Relaxed point defects in InAl2N3 (Cmc21)

Each is one defect in a periodic cell, named by the atoms that it adds and removes. Nearby atoms may have rearranged, and its site needn't be the most stable one. Unless it was free, the lattice is the bulk crystal's, which may come from another functional.

O in place of one N atom (Al24In12N35O, charge -1), loosely relaxed in r2SCAN:
72
Lattice="9.7597 0 0 0 0 -10.3982 4.8799 8.4178 -5.1991" pbc="T T T"
N 6.744 7.535 -13.727
N 12.795 7.533 -13.727
N 9.769 7.29 -13.441
Al 8.11 6.498 -13.011
Al 11.425 6.498 -13.01
In 4.889 6.652 -13.033
N 3.077 3.657 -11.111
N 6.696 3.657 -11.112
N 7.937 6.482 -11.12
N 11.592 6.481 -11.12
N 9.767 4.111 -10.993
N 4.887 1.159 -10.812
N 4.886 6.766 -10.833
Al 3.184 1.908 -10.393
Al 6.592 1.908 -10.393
In 4.886 4.626 -10.437
Al 8.092 4.74 -10.423
Al 11.441 4.739 -10.424
In 9.766 7.426 -10.448
Al 6.561 7.517 -10.372
Al 12.971 7.515 -10.372
In 9.765 1.973 -10.269
N 3.045 1.965 -8.489
N 6.738 1.961 -8.49
N 11.624 4.848 -8.537
N 7.909 4.852 -8.536
N 6.683 7.619 -8.485
N 12.852 7.616 -8.484
N 4.89 4.461 -8.252
N 9.767 7.317 -8.256
In 9.764 3.734 -7.992
O 9.77 1.075 -7.932
In 4.891 1.017 -7.831
Al 3.194 3.736 -7.814
Al 6.584 3.735 -7.814
In 4.888 6.604 -7.831
Al 8.09 6.557 -7.81
Al 11.444 6.557 -7.81
Al 1.75 0.806 -7.74
Al 8.032 0.805 -7.742
N 1.857 0.835 -5.865
N 7.918 0.833 -5.865
N 3.086 3.649 -5.917
N 6.688 3.648 -5.917
N 7.96 6.472 -5.921
N 11.573 6.472 -5.922
N 9.767 3.95 -5.731
N 4.886 1.15 -5.642
N 4.887 6.75 -5.646
In 9.766 1.817 -5.293
Al 3.224 1.909 -5.183
Al 6.551 1.908 -5.184
In 4.887 4.627 -5.227
Al 8.099 4.707 -5.249
Al 11.436 4.708 -5.248
In 9.767 7.43 -5.225
Al 6.557 7.526 -5.212
Al 12.977 7.525 -5.212
N 7.957 4.773 -3.355
N 11.581 4.774 -3.354
N 3.086 1.987 -3.291
N 6.69 1.988 -3.292
N 9.767 1.693 -3.101
N 4.889 4.5 -3.04
In 9.768 3.807 -2.687
Al 1.658 0.95 -2.587
In 4.889 1.015 -2.61
Al 8.116 0.95 -2.588
Al 3.21 3.74 -2.608
Al 6.566 3.741 -2.608
N 1.772 0.872 -0.69
N 8.001 0.87 -0.692

O in place of one N atom (Al24In12N35O, atomic moments summing to 0.7 μB), loosely relaxed in r2SCAN:
72
Lattice="9.7597 0 0 0 0 -10.3982 4.8799 8.4178 -5.1991" pbc="T T T"
N 6.695 7.579 -13.709
N 12.846 7.579 -13.709
N 9.769 7.293 -13.444
Al 8.096 6.53 -13.002
Al 11.442 6.531 -13.002
In 4.89 6.595 -13.026
N 3.074 3.644 -11.11
N 6.698 3.645 -11.11
N 7.953 6.46 -11.111
N 11.578 6.459 -11.111
N 9.767 3.978 -10.857
N 4.886 1.151 -10.824
N 4.886 6.746 -10.843
In 9.765 1.848 -10.495
Al 3.203 1.901 -10.399
Al 6.571 1.902 -10.4
In 4.886 4.611 -10.426
Al 8.084 4.715 -10.404
Al 11.449 4.714 -10.404
In 9.766 7.428 -10.434
Al 6.557 7.506 -10.398
Al 12.977 7.505 -10.399
N 3.046 1.979 -8.504
N 6.735 1.979 -8.506
N 7.939 4.812 -8.515
N 11.596 4.808 -8.515
N 6.689 7.602 -8.508
N 12.848 7.6 -8.508
O 9.77 1.506 -8.208
N 4.889 4.464 -8.241
N 9.769 7.3 -8.244
Al 1.712 0.877 -7.783
Al 8.066 0.878 -7.785
In 4.89 1.013 -7.84
Al 3.203 3.729 -7.799
Al 6.574 3.73 -7.799
In 9.766 3.845 -7.843
In 4.889 6.605 -7.833
Al 8.088 6.552 -7.803
Al 11.449 6.551 -7.803
N 1.804 0.841 -5.906
N 7.968 0.84 -5.908
N 3.075 3.644 -5.909
N 6.698 3.644 -5.909
N 7.956 6.457 -5.912
N 11.577 6.458 -5.912
N 4.886 1.145 -5.651
N 9.767 3.956 -5.643
N 4.886 6.748 -5.645
In 9.765 1.83 -5.211
Al 3.212 1.899 -5.203
Al 6.561 1.899 -5.204
In 4.885 4.613 -5.236
Al 8.086 4.71 -5.207
Al 11.448 4.711 -5.207
In 9.766 7.427 -5.232
Al 6.558 7.506 -5.205
Al 12.976 7.506 -5.205
N 3.08 1.979 -3.31
N 6.697 1.979 -3.312
N 7.952 4.789 -3.316
N 11.587 4.791 -3.317
N 9.767 1.691 -3.03
N 4.889 4.475 -3.048
Al 1.684 0.926 -2.603
Al 8.09 0.925 -2.605
In 4.889 1.012 -2.621
Al 3.211 3.727 -2.605
Al 6.565 3.727 -2.605
In 9.77 3.835 -2.646
N 1.813 0.839 -0.706
N 7.959 0.837 -0.708

O in place of one N atom (Al48In24N71O, charge +1), relaxed in r2SCAN:
144
Lattice="0 -11.2237 5.1991 9.7597 5.6119 5.1991 -9.7597 5.6119 5.1991" pbc="T T T"
N -1.811 -0.833 1.895
N 1.809 -0.827 1.896
N -3.074 1.974 1.899
N 3.052 1.995 1.891
N 0 1.668 2.147
N 0.001 -3.936 2.171
In -0.001 -1.803 2.568
Al -1.686 0.908 2.604
Al 1.674 0.914 2.606
N -1.812 -4.778 4.495
N 1.809 -4.779 4.516
N -3.074 -1.972 4.497
N 3.074 -1.971 4.497
N -1.805 0.835 4.496
N 1.804 0.834 4.495
N -6.689 3.636 4.493
N -3.071 3.642 4.493
N 3.059 3.647 4.476
N 6.679 3.641 4.491
N 4.874 1.139 4.75
N 0.003 3.944 4.73
N 0.01 -7.282 4.813
N -0.001 -1.671 4.758
N -4.88 1.134 4.764
Al 1.681 -6.524 5.149
In 0 -9.437 5.154
Al -1.685 -6.521 5.199
In -0.012 -3.795 5.154
Al -3.21 -3.72 5.201
Al 3.215 -3.714 5.196
In -4.881 -0.999 5.176
In 4.883 -0.993 5.17
Al -1.678 -0.916 5.201
Al 1.676 -0.917 5.201
In 0.001 1.798 5.188
Al -6.558 1.889 5.204
Al -3.204 1.892 5.201
Al 3.2 1.89 5.198
Al 6.552 1.892 5.199
In -4.885 4.611 5.17
In 4.882 4.616 5.181
Al -8.082 4.693 5.201
Al -1.681 4.702 5.204
Al 1.672 4.694 5.208
Al 8.079 4.693 5.2
N -1.823 -6.438 7.094
O 1.842 -6.429 7.083
N 3.077 -3.653 7.092
N -6.687 -3.635 7.102
N -3.071 -3.638 7.095
N 6.693 -3.633 7.093
N -7.957 -0.833 7.112
N -1.804 -0.835 7.096
N 1.806 -0.836 7.095
N 7.957 -0.832 7.104
N -6.69 1.974 7.1
N -3.069 1.975 7.094
N 3.069 1.977 7.089
N 6.684 1.973 7.093
N -1.802 4.779 7.093
N 1.801 4.777 7.092
N -3.076 7.587 7.095
N 3.067 7.581 7.09
N 4.868 -6.731 7.343
N 0.008 -3.973 7.341
N -4.889 -6.743 7.354
N -4.88 -1.13 7.368
N 4.879 -1.134 7.357
N 0.001 1.676 7.363
N -4.881 4.482 7.357
N 4.876 4.479 7.359
N -0.001 7.286 7.358
Al -3.228 -7.504 7.802
In -0.102 -7.473 7.786
Al 3.247 -7.521 7.811
Al -1.681 -4.691 7.805
In -4.881 -4.613 7.77
Al 1.681 -4.648 7.812
In 4.9 -4.602 7.777
Al -6.553 -1.888 7.804
Al -3.203 -1.89 7.799
Al 3.206 -1.889 7.798
Al 6.556 -1.886 7.801
In 0 -1.811 7.768
Al -8.083 0.92 7.805
Al -1.675 0.916 7.804
Al 1.677 0.916 7.803
Al 8.081 0.92 7.8
In -4.877 1.006 7.766
In 4.876 1.002 7.772
Al -6.557 3.724 7.801
Al -3.202 3.724 7.8
Al 3.2 3.722 7.806
Al 6.552 3.72 7.802
In -0.003 3.805 7.79
Al -1.676 6.529 7.803
Al 1.673 6.527 7.806
In -4.88 6.608 7.766
In 4.874 6.61 7.779
N -7.949 -4.781 9.694
N -1.808 -4.776 9.694
N 1.812 -4.794 9.675
N 7.947 -4.78 9.694
N -6.685 -1.965 9.713
N -3.068 -1.974 9.693
N 3.069 -1.98 9.69
N 6.689 -1.973 9.696
N -1.805 0.833 9.697
N 1.808 0.831 9.697
N -3.07 3.644 9.694
N 3.069 3.641 9.699
N -1.809 6.447 9.697
N 1.805 6.443 9.699
N -4.883 -4.478 9.961
N 4.882 -4.48 9.957
N 0.001 -1.682 9.95
N -4.876 1.139 9.955
N 4.877 1.133 9.959
N 0 3.938 9.971
N -0.002 9.552 9.962
In -0.003 -3.806 10.378
Al -6.556 -3.725 10.396
Al -3.207 -3.721 10.4
Al 3.208 -3.725 10.399
Al 6.556 -3.72 10.404
In -4.86 -0.987 10.353
In 4.874 -0.998 10.366
Al -1.671 -0.917 10.398
Al 1.674 -0.919 10.398
In 0.002 1.804 10.38
Al -3.199 1.895 10.398
Al 3.202 1.891 10.404
Al -1.675 4.699 10.405
Al 1.675 4.696 10.41
In -0.001 7.42 10.376
N -1.812 -0.832 12.292
N 1.801 -0.833 12.292
N 0 1.678 12.573
Al -3.208 -1.887 12.997
Al 3.197 -1.892 12.997
In -0.004 -1.806 12.975
Al -1.676 0.915 12.999
Al 1.678 0.914 12.999
In -0.004 3.805 12.977

O in place of one N atom (Al24In12N35O, charge +1), relaxed in HSE06:
72
Lattice="9.7597 0 0 0 0 -10.3982 4.8799 8.4178 -5.1991" pbc="T T T"
N 6.687 7.582 -13.701
N 12.837 7.575 -13.701
N 9.766 7.291 -13.44
Al 8.088 6.525 -13
Al 11.437 6.525 -12.993
In 4.886 6.611 -13.026
N 3.084 3.647 -11.082
N 6.688 3.634 -11.105
N 7.96 6.445 -11.104
N 11.559 6.441 -11.081
N 4.876 1.12 -10.844
N 9.77 3.93 -10.79
N 4.881 6.742 -10.85
In 9.757 1.783 -10.435
Al 3.202 1.882 -10.403
Al 6.553 1.882 -10.4
In 4.899 4.624 -10.442
Al 8.078 4.697 -10.4
Al 11.439 4.692 -10.447
In 9.749 7.43 -10.438
Al 6.556 7.5 -10.402
Al 12.973 7.502 -10.404
N 3.062 1.99 -8.505
N 6.676 1.97 -8.501
N 7.945 4.783 -8.503
O 11.589 4.783 -8.507
N 6.69 7.584 -8.505
N 12.847 7.564 -8.504
N 9.762 1.673 -8.256
N 4.866 4.5 -8.26
N 9.774 7.26 -8.258
Al 1.675 0.911 -7.795
Al 8.077 0.908 -7.799
In 4.876 0.994 -7.828
Al 3.249 3.7 -7.783
Al 6.535 3.72 -7.799
In 9.654 3.744 -7.807
Al 8.087 6.532 -7.795
In 4.901 6.62 -7.815
Al 11.443 6.573 -7.785
N 1.797 0.838 -5.901
N 7.96 0.836 -5.902
N 6.675 3.642 -5.905
N 3.07 3.65 -5.914
N 7.966 6.447 -5.901
N 11.562 6.426 -5.916
N 4.873 1.131 -5.652
N 9.762 3.934 -5.672
N 4.881 6.738 -5.643
In 9.759 1.801 -5.213
Al 3.2 1.888 -5.2
Al 6.55 1.886 -5.203
In 4.882 4.618 -5.214
Al 8.08 4.696 -5.199
Al 11.429 4.687 -5.187
In 9.76 7.417 -5.217
Al 6.559 7.497 -5.198
Al 12.966 7.492 -5.199
N 3.085 1.972 -3.301
N 6.678 1.958 -3.306
N 7.968 4.768 -3.301
N 11.555 4.766 -3.29
N 9.761 1.679 -3.037
N 4.883 4.484 -3.041
Al 1.681 0.917 -2.601
Al 8.084 0.913 -2.601
In 4.881 0.99 -2.625
Al 3.212 3.72 -2.595
Al 6.558 3.712 -2.604
In 9.755 3.797 -2.605
N 1.801 0.832 -0.705
N 7.954 0.825 -0.705

O in place of one N atom (Al24In12N35O, atomic moments summing to 0.7 μB), relaxed in HSE06:
72
Lattice="9.7597 0 0 0 0 -10.3982 4.8799 8.4178 -5.1991" pbc="T T T"
N 6.683 7.591 -13.695
N 12.823 7.573 -13.708
N 9.753 7.295 -13.448
Al 8.077 6.536 -12.988
Al 11.427 6.534 -13.003
In 4.876 6.624 -13.021
N 3.092 3.647 -11.101
N 6.685 3.639 -11.093
N 7.957 6.453 -11.091
N 11.557 6.468 -11.105
N 4.873 1.121 -10.846
N 9.783 3.952 -10.822
N 4.877 6.746 -10.838
Al 11.464 4.718 -10.456
In 9.756 1.82 -10.404
Al 3.202 1.891 -10.404
Al 6.547 1.887 -10.391
In 4.892 4.623 -10.414
Al 8.088 4.699 -10.384
In 9.751 7.431 -10.432
Al 6.555 7.507 -10.391
Al 12.965 7.511 -10.392
O 11.848 4.94 -8.638
N 3.054 2 -8.507
N 6.662 1.966 -8.494
N 7.919 4.776 -8.499
N 6.694 7.592 -8.495
N 12.854 7.612 -8.495
N 9.778 7.27 -8.256
N 9.728 1.629 -8.243
N 4.888 4.493 -8.237
Al 1.654 0.926 -7.794
Al 8.062 0.9 -7.797
In 4.86 1.001 -7.828
Al 3.235 3.732 -7.801
Al 6.543 3.72 -7.789
In 9.714 3.773 -7.755
Al 8.088 6.514 -7.795
In 4.893 6.622 -7.822
Al 11.462 6.568 -7.805
N 1.793 0.841 -5.898
N 7.943 0.837 -5.898
N 6.668 3.645 -5.891
N 3.061 3.658 -5.921
N 7.955 6.445 -5.896
N 11.562 6.431 -5.924
N 4.866 1.136 -5.649
N 4.878 6.744 -5.645
N 9.726 3.915 -5.537
In 9.746 1.789 -5.202
Al 3.193 1.897 -5.203
Al 6.544 1.894 -5.194
In 4.87 4.623 -5.22
Al 8.06 4.699 -5.165
Al 11.412 4.687 -5.189
In 9.756 7.412 -5.229
Al 6.553 7.507 -5.194
Al 12.964 7.501 -5.201
N 3.08 1.978 -3.304
N 6.676 1.975 -3.297
N 7.938 4.788 -3.275
N 11.565 4.782 -3.291
N 9.762 1.684 -3.025
N 4.877 4.496 -3.044
Al 1.675 0.925 -2.59
Al 8.089 0.937 -2.585
In 4.878 0.995 -2.627
Al 3.211 3.728 -2.602
Al 6.545 3.727 -2.588
In 9.751 3.811 -2.634
N 1.797 0.842 -0.695
N 7.953 0.84 -0.693

O in place of one N atom (Al24In12N35O, charge -1), loosely relaxed in HSE06:
72
Lattice="9.7597 0 0 0 0 -10.3982 4.8799 8.4178 -5.1991" pbc="T T T"
N 6.677 7.597 -13.692
N 12.817 7.571 -13.717
N 9.743 7.293 -13.455
Al 8.066 6.543 -12.98
Al 11.422 6.53 -13.022
In 4.867 6.627 -13.018
N 3.104 3.635 -11.127
N 6.674 3.635 -11.082
N 7.954 6.453 -11.086
N 11.547 6.481 -11.138
N 9.786 3.969 -10.865
N 4.869 1.118 -10.844
N 4.87 6.744 -10.831
Al 11.479 4.725 -10.482
Al 3.195 1.89 -10.409
Al 6.543 1.885 -10.382
In 9.759 1.853 -10.379
In 4.882 4.62 -10.377
Al 8.091 4.692 -10.373
In 9.751 7.426 -10.432
Al 6.552 7.5 -10.382
Al 12.95 7.5 -10.379
O 12.093 5.065 -8.795
N 3.052 1.998 -8.516
N 6.653 1.95 -8.486
N 7.909 4.76 -8.499
N 6.695 7.582 -8.486
N 12.846 7.637 -8.483
N 9.778 7.275 -8.259
N 9.709 1.612 -8.232
N 4.9 4.465 -8.202
Al 1.638 0.939 -7.797
Al 8.06 0.895 -7.793
In 4.845 1.003 -7.83
Al 6.562 3.709 -7.779
Al 3.186 3.75 -7.814
Al 8.095 6.486 -7.799
Al 11.46 6.52 -7.83
In 4.879 6.606 -7.832
In 9.847 3.843 -7.739
N 1.788 0.831 -5.898
N 7.934 0.826 -5.891
N 6.663 3.634 -5.878
N 3.069 3.655 -5.915
N 7.952 6.44 -5.893
N 11.564 6.428 -5.929
N 4.86 1.134 -5.649
N 4.875 6.751 -5.647
N 9.693 3.895 -5.396
In 9.738 1.783 -5.2
Al 3.185 1.895 -5.207
Al 6.541 1.887 -5.186
In 4.865 4.626 -5.228
Al 11.394 4.673 -5.21
In 9.759 7.404 -5.237
Al 6.55 7.508 -5.191
Al 12.96 7.505 -5.207
Al 8.042 4.692 -5.142
N 3.076 1.972 -3.308
N 6.67 1.98 -3.288
N 7.9 4.808 -3.254
N 11.578 4.785 -3.303
N 9.764 1.666 -3.014
N 4.876 4.5 -3.047
In 9.741 3.809 -2.694
Al 1.673 0.916 -2.586
Al 8.088 0.945 -2.571
In 4.875 0.987 -2.626
Al 3.212 3.728 -2.615
Al 6.533 3.731 -2.574
N 1.791 0.84 -0.693
N 7.957 0.852 -0.681
